Relaxed structures: SbAt3

The amount of Ge in SbAt3 was varied, by putting it in place of one Sb atom in cells of 32 and 16 atoms. In each cell the atoms and the lattice relaxed.

SbAt3 (R-3), relaxed in r2SCAN+D3(BJ) (our DFT code):
{"group": "R-3", "cell": {"a": 7.619, "c": 21.14}, "sites": [["At", "18f", 0.0011, 0.3304, 0.7464], ["Sb", "6c", 0, 0, 0.1686]]}

SbAt3 (R-3), relaxed in r2SCAN+rVV10 (our DFT code):
{"group": "R-3", "cell": {"a": 7.588, "c": 21.028}, "sites": [["At", "18f", 0.0006, 0.6694, 0.2541], ["Sb", "6c", 0, 0, 0.1684]]}

SbAt3 (R-3), relaxed in HSE06+D3(BJ) (VASP):
{"group": "R-3", "cell": {"a": 7.403, "c": 20.364}, "sites": [["At", "18f", 0.002, 0.3285, 0.411], ["Sb", "6c", 0, 0, 0.1682]]}

SbAt3 (R-3), relaxed in LDA (CP2K):
{"group": "R-3", "cell": {"a": 7.538, "c": 20.345}, "sites": [["At", "18f", 0.0005, 0.3361, 0.9233], ["Sb", "6c", 0, 0, 0.1677]]}

Ge substituting for Sb in SbAt3 (R-3), 12.5% Ge, relaxed in r2SCAN+D3(BJ) (our DFT code):
{"group": "R3", "cell": {"a": 15.126, "c": 21.094}, "sites": [["At", "9b", 0.0006, 0.84, 0.748], ["At", "9b", 0.0008, 0.3352, 0.7457], ["At", "9b", 0.001, 0.8326, 0.0796], ["At", "9b", 0.0021, 0.1697, 0.5876], ["At", "9b", 0.0021, 0.6685, 0.5878], ["At", "9b", 0.1617, 0.001, 0.9187], ["At", "9b", 0.1653, 0.6672, 0.079], ["At", "9b", 0.1662, 0.0005, 0.2539], ["Ge", "3a", 0, 0, 0.8308], ["Sb", "3a", 0, 0, 0.1683], ["Sb", "9b", 0.1672, 0.3349, 0.1651], ["Sb", "9b", 0.1694, 0.8303, 0.5016]]}

Ge substituting for Sb in SbAt3 (R-3), 12.5% Ge, relaxed in rVV10 (our DFT code):
{"group": "R3", "cell": {"a": 15.239, "c": 20.791}, "sites": [["At", "9b", 0.0007, 0.6629, 0.5897], ["At", "9b", 0.0015, 0.1645, 0.5899], ["At", "9b", 0.0027, 0.1656, 0.9222], ["At", "9b", 0.0043, 0.334, 0.7433], ["At", "9b", 0.0043, 0.8376, 0.7454], ["At", "9b", 0.1635, 0.1634, 0.4101], ["At", "9b", 0.1656, 0.6693, 0.7437], ["At", "9b", 0.1673, 0.4965, 0.9226], ["Ge", "3a", 0, 0, 0.8309], ["Sb", "3a", 0, 0, 0.168], ["Sb", "9b", 0.1676, 0.3358, 0.1651], ["Sb", "9b", 0.1702, 0.3406, 0.5016]]}

Ge substituting for Sb in SbAt3 (R-3), 12.5% Ge, relaxed in r2SCAN+rVV10 (our DFT code):
{"group": "R3", "cell": {"a": 15.067, "c": 20.992}, "sites": [["At", "9b", 0, 0.8323, 0.4121], ["At", "9b", 0.0003, 0.1614, 0.9191], ["At", "9b", 0.0015, 0.6672, 0.5881], ["At", "9b", 0.0016, 0.8397, 0.7477], ["At", "9b", 0.002, 0.3352, 0.7454], ["At", "9b", 0.0022, 0.169, 0.5878], ["At", "9b", 0.1655, 0.6669, 0.7457], ["At", "9b", 0.167, 0.0015, 0.2543], ["Ge", "3a", 0, 0, 0.8309], ["Sb", "3a", 0, 0, 0.1682], ["Sb", "9b", 0.167, 0.3348, 0.1651], ["Sb", "9b", 0.1698, 0.8301, 0.5017]]}

Ge substituting for Sb in SbAt3 (R-3), 12.5% Ge, relaxed in HSE06+D3(BJ) (VASP):
{"group": "R3", "cell": {"a": 14.662, "c": 20.269}, "sites": [["At", "9b", 0.0014, 0.1646, 0.5897], ["At", "9b", 0.0017, 0.6633, 0.59], ["At", "9b", 0.0047, 0.1663, 0.9208], ["At", "9b", 0.0058, 0.335, 0.7437], ["At", "9b", 0.0061, 0.8389, 0.7466], ["At", "9b", 0.1632, 0.1631, 0.41], ["At", "9b", 0.1659, 0.6719, 0.7442], ["At", "9b", 0.1678, 0.495, 0.9222], ["Ge", "3a", 0, 0, 0.8312], ["Sb", "3a", 0, 0, 0.168], ["Sb", "9b", 0.1671, 0.3351, 0.1649], ["Sb", "9b", 0.1696, 0.8304, 0.5017]]}

Ge substituting for Sb in SbAt3 (R-3), 12.5% Ge, relaxed in LDA (CP2K):
{"group": "R3", "cell": {"a": 14.959, "c": 20.328}, "sites": [["At", "9b", 0.0003, 0.669, 0.924], ["At", "9b", 0.0016, 0.1622, 0.9216], ["At", "9b", 0.0025, 0.1675, 0.59], ["At", "9b", 0.003, 0.8403, 0.7455], ["At", "9b", 0.0035, 0.3352, 0.7429], ["At", "9b", 0.1654, 0.6682, 0.7435], ["At", "9b", 0.166, 0.1659, 0.4098], ["At", "9b", 0.1674, 0.4981, 0.9234], ["Ge", "3a", 0, 0, 0.8315], ["Sb", "3a", 0, 0, 0.1678], ["Sb", "9b", 0.1672, 0.3348, 0.1656], ["Sb", "9b", 0.1695, 0.3395, 0.5008]]}

Ge substituting for Sb in SbAt3 (R-3), 25% Ge, relaxed in r2SCAN+D3(BJ) (our DFT code):
{"group": "R3", "cell": {"a": 7.487, "c": 42.253}, "sites": [["At", "9b", 0.0002, 0.3314, 0.8723], ["At", "9b", 0.0015, 0.3247, 0.0409], ["At", "9b", 0.0025, 0.6688, 0.2941], ["At", "9b", 0.0116, 0.6683, 0.7926], ["Ge", "3a", 0, 0, 0.0846], ["Sb", "3a", 0, 0, 0.416], ["Sb", "3a", 0, 0, 0.5843], ["Sb", "3a", 0, 0, 0.9156]]}

Ge substituting for Sb in SbAt3 (R-3), 25% Ge, relaxed in rVV10 (our DFT code):
{"group": "R3", "cell": {"a": 7.557, "c": 41.625}, "sites": [["At", "9b", 0.0001, 0.3403, 0.6273], ["At", "9b", 0.0005, 0.3269, 0.7956], ["At", "9b", 0.0076, 0.6674, 0.3712], ["At", "9b", 0.0088, 0.6754, 0.8728], ["Ge", "3a", 0, 0, 0.9154], ["Sb", "3a", 0, 0, 0.0844], ["Sb", "3a", 0, 0, 0.4156], ["Sb", "3a", 0, 0, 0.5842]]}

Ge substituting for Sb in SbAt3 (R-3), 25% Ge, relaxed in r2SCAN+rVV10 (our DFT code):
{"group": "R3", "cell": {"a": 7.459, "c": 42.034}, "sites": [["At", "9b", 0.0004, 0.3358, 0.5387], ["At", "9b", 0.0012, 0.6644, 0.961], ["At", "9b", 0.0082, 0.3414, 0.7073], ["At", "9b", 0.0116, 0.6697, 0.7928], ["Ge", "3a", 0, 0, 0.0845], ["Sb", "3a", 0, 0, 0.4161], ["Sb", "3a", 0, 0, 0.5843], ["Sb", "3a", 0, 0, 0.9157]]}

Ge substituting for Sb in SbAt3 (R-3), 25% Ge, relaxed in HSE06+D3(BJ) (VASP):
{"group": "R3", "cell": {"a": 7.288, "c": 40.728}, "sites": [["At", "9b", 0.0026, 0.3289, 0.7953], ["At", "9b", 0.0037, 0.3415, 0.6271], ["At", "9b", 0.0041, 0.6598, 0.5397], ["At", "9b", 0.009, 0.6692, 0.3714], ["Ge", "3a", 0, 0, 0.9159], ["Sb", "3a", 0, 0, 0.0842], ["Sb", "3a", 0, 0, 0.4156], ["Sb", "3a", 0, 0, 0.5838]]}

Ge substituting for Sb in SbAt3 (R-3), 25% Ge, relaxed in LDA (CP2K):
{"group": "R3", "cell": {"a": 7.411, "c": 40.636}, "sites": [["At", "9b", 0.0014, 0.3314, 0.796], ["At", "9b", 0.0029, 0.3265, 0.9606], ["At", "9b", 0.0059, 0.6687, 0.371], ["At", "9b", 0.0063, 0.6795, 0.8726], ["Ge", "3a", 0, 0, 0.9157], ["Sb", "3a", 0, 0, 0.0841], ["Sb", "3a", 0, 0, 0.4159], ["Sb", "3a", 0, 0, 0.5838]]}
